Relaxed structures from a DFT study of a free-standing (11-20) film of 6 cation layers cut from α (corundum, R-3c) Al2O3; indexed on a 4.8 × 4.8 × 13.0 Å cell, at -2% biaxial strain, bare

They can include metastable forms, forms that only their symmetry keeps from distorting, and reference structures, such as a clean host or a free molecule. Many lattices were held, and may come from another functional. Learned potentials proposed many of the starting structures, and made any amorphous part.

A bulk crystal (Al2O3), relaxed in r2SCAN+rVV10 with the lattice of the film's plane held:
{"group": "C2/c", "cell": {"a": 8.062, "b": 4.804, "c": 5.015, "beta": 122.4}, "sites": [["Al", "8f", 0.101, 0.251, 0.057], ["O", "4e", 0, 0.0549, 0.25], ["O", "8f", 0.1532, 0.4027, 0.7486]]}

A film (24 Al and 36 O atoms), relaxed in r2SCAN+rVV10:
60
Lattice="5.0154 0 0 0.6955 6.807 0 0 0 28" pbc="T T F"
O 2.93 4.895 7.012
O 1.78 0.84 7.1
O 4.509 2.515 7.212
Al 3.517 1.057 7.622
Al 1.869 6.029 7.746
Al 4.298 4.289 7.849
O 5.085 6.292 7.831
Al 1.077 2.252 8.085
O 1.024 4.023 8.592
O 2.679 1.811 9.038
O 0.192 1.635 9.545
O 3.685 4.117 9.633
O 2.397 6.171 9.589
Al 1.832 4.383 10.212
Al 1.594 1.031 10.439
Al 3.807 2.395 10.374
Al 4.02 5.742 10.509
O 3.339 0.636 11.139
O 2.013 2.787 11.148
O 5.536 5.124 11.261
O 3.018 5.098 11.888
O 0.847 0.658 12.085
O 4.513 2.749 12.062
Al 4.086 1.024 12.793
Al 1.278 2.405 12.79
Al 4.414 4.398 12.829
Al 1.611 5.783 12.789
O 1.165 4.074 13.529
O 4.861 6.146 13.514
O 2.671 1.703 13.736
O 5.167 1.706 14.265
O 3.673 4.071 14.487
O 2.354 6.142 14.471
Al 1.545 1.004 15.21
Al 3.752 2.386 15.208
Al 1.907 4.434 15.211
Al 4.12 5.818 15.171
O 3.325 0.66 15.938
O 1.976 2.752 15.915
O 5.516 5.118 16.112
O 2.998 5.092 16.739
O 0.81 0.623 16.853
O 4.499 2.773 16.861
Al 4.514 4.475 17.492
Al 4.031 1.014 17.626
Al 1.228 2.378 17.562
Al 1.687 5.833 17.788
O 1.121 4.046 18.411
O 4.849 6.099 18.368
O 2.631 1.774 18.456
O 5.159 1.598 18.963
O 2.494 6.193 19.408
Al 1.745 1.156 19.916
O 3.448 3.923 20.171
Al 4.235 5.926 20.151
Al 1.649 4.186 20.255
Al 4.321 2.351 20.379
O 3.329 0.893 20.789
O 1.042 2.568 20.901
O 0.589 5.321 20.988

A film (24 Al and 36 O atoms), relaxed in r2SCAN+rVV10:
60
Lattice="5.0154 0 0 0.6955 6.807 0 0 0 27.9" pbc="T T F"
O 3.114 5.313 7.002
O 3.567 2.561 7.092
O 0.837 0.886 7.201
Al 1.83 2.344 7.612
Al 4.173 4.179 7.735
O 0.957 3.916 7.817
Al 1.744 5.918 7.839
Al 4.27 1.148 8.075
O 5.019 6.185 8.584
O 2.668 1.59 9.028
O 5.155 1.766 9.535
O 3.647 4.037 9.58
O 2.358 6.09 9.623
Al 4.212 5.824 10.203
Al 1.541 1.006 10.365
Al 3.753 2.37 10.429
Al 2.025 4.466 10.5
O 3.334 0.614 11.136
O 2.01 2.765 11.131
O 5.524 5.085 11.253
O 3.029 5.111 11.879
O 0.832 0.653 12.054
O 4.503 2.742 12.077
Al 4.067 0.994 12.777
Al 1.263 2.379 12.785
Al 4.434 4.422 12.784
Al 1.629 5.809 12.815
O 1.189 4.066 13.504
O 4.877 6.136 13.521
O 2.672 1.687 13.722
O 5.183 1.687 14.265
O 3.704 4.056 14.461
O 2.368 6.144 14.475
Al 1.576 1.008 15.204
Al 3.782 2.381 15.2
Al 1.931 4.412 15.168
Al 4.142 5.786 15.203
O 3.338 0.662 15.936
O 2.002 2.742 15.882
O 0.536 5.116 16.11
O 3.04 5.071 16.667
O 0.822 0.677 16.917
O 4.522 2.743 16.904
Al 1.285 2.409 17.528
Al 4.038 1.053 17.64
Al 1.614 5.762 17.56
Al 4.418 4.413 17.678
O 1.17 4.044 18.244
O 4.795 6.171 18.294
O 2.648 1.842 18.442
O 2.303 5.956 19.218
O 4.925 1.596 19.419
O 4.179 4.134 19.63
Al 3.972 6.021 19.974
Al 3.257 2.383 20.053
Al 1.047 4.413 20.054
Al 0.933 0.446 20.291
O 2.625 0.716 20.8
O 2.001 3.283 20.867
O 5.53 5.955 20.898

A film (24 Al and 36 O atoms), relaxed in r2SCAN+rVV10:
60
Lattice="5.0154 0 0 0.6955 6.807 0 0 0 27.9" pbc="T T F"
O 3.113 5.32 6.981
O 3.567 2.569 7.07
O 0.837 0.893 7.18
Al 1.83 2.351 7.591
Al 4.173 4.187 7.714
O 0.957 3.923 7.8
Al 1.744 5.926 7.818
Al 4.269 1.155 8.054
O 5.018 6.192 8.561
O 2.668 1.597 9.007
O 5.155 1.774 9.513
O 3.646 4.044 9.557
O 2.358 6.098 9.601
Al 4.21 5.831 10.181
Al 1.54 1.013 10.343
Al 3.753 2.377 10.406
Al 2.023 4.472 10.475
O 3.334 0.621 11.114
O 2.009 2.772 11.108
O 5.524 5.09 11.23
O 3.028 5.116 11.854
O 0.834 0.659 12.03
O 4.503 2.749 12.053
Al 4.071 1.001 12.752
Al 1.262 2.389 12.762
Al 4.433 4.429 12.758
Al 1.63 5.812 12.793
O 1.186 4.072 13.488
O 4.877 6.142 13.494
O 2.674 1.699 13.699
O 5.188 1.698 14.234
O 3.696 4.067 14.437
O 2.366 6.148 14.446
Al 1.583 1.013 15.171
Al 3.783 2.395 15.163
Al 1.921 4.423 15.165
Al 4.142 5.782 15.169
O 3.356 0.657 15.884
O 2.011 2.746 15.885
O 0.525 5.104 16.103
O 3.032 5.104 16.656
O 0.849 0.659 16.849
O 4.519 2.745 16.846
Al 4.097 1.002 17.533
Al 1.27 2.402 17.536
Al 4.422 4.42 17.616
Al 1.641 5.789 17.616
O 1.178 4.057 18.278
O 4.885 6.153 18.277
O 2.684 1.701 18.422
O 0.177 1.702 19.092
O 3.691 4.084 19.341
O 2.373 6.126 19.341
Al 1.674 1.059 19.93
Al 3.695 2.343 19.931
Al 1.763 4.354 19.996
Al 4.303 5.856 19.996
O 3.318 0.674 20.661
O 2.051 2.728 20.661
O 0.525 5.105 20.919
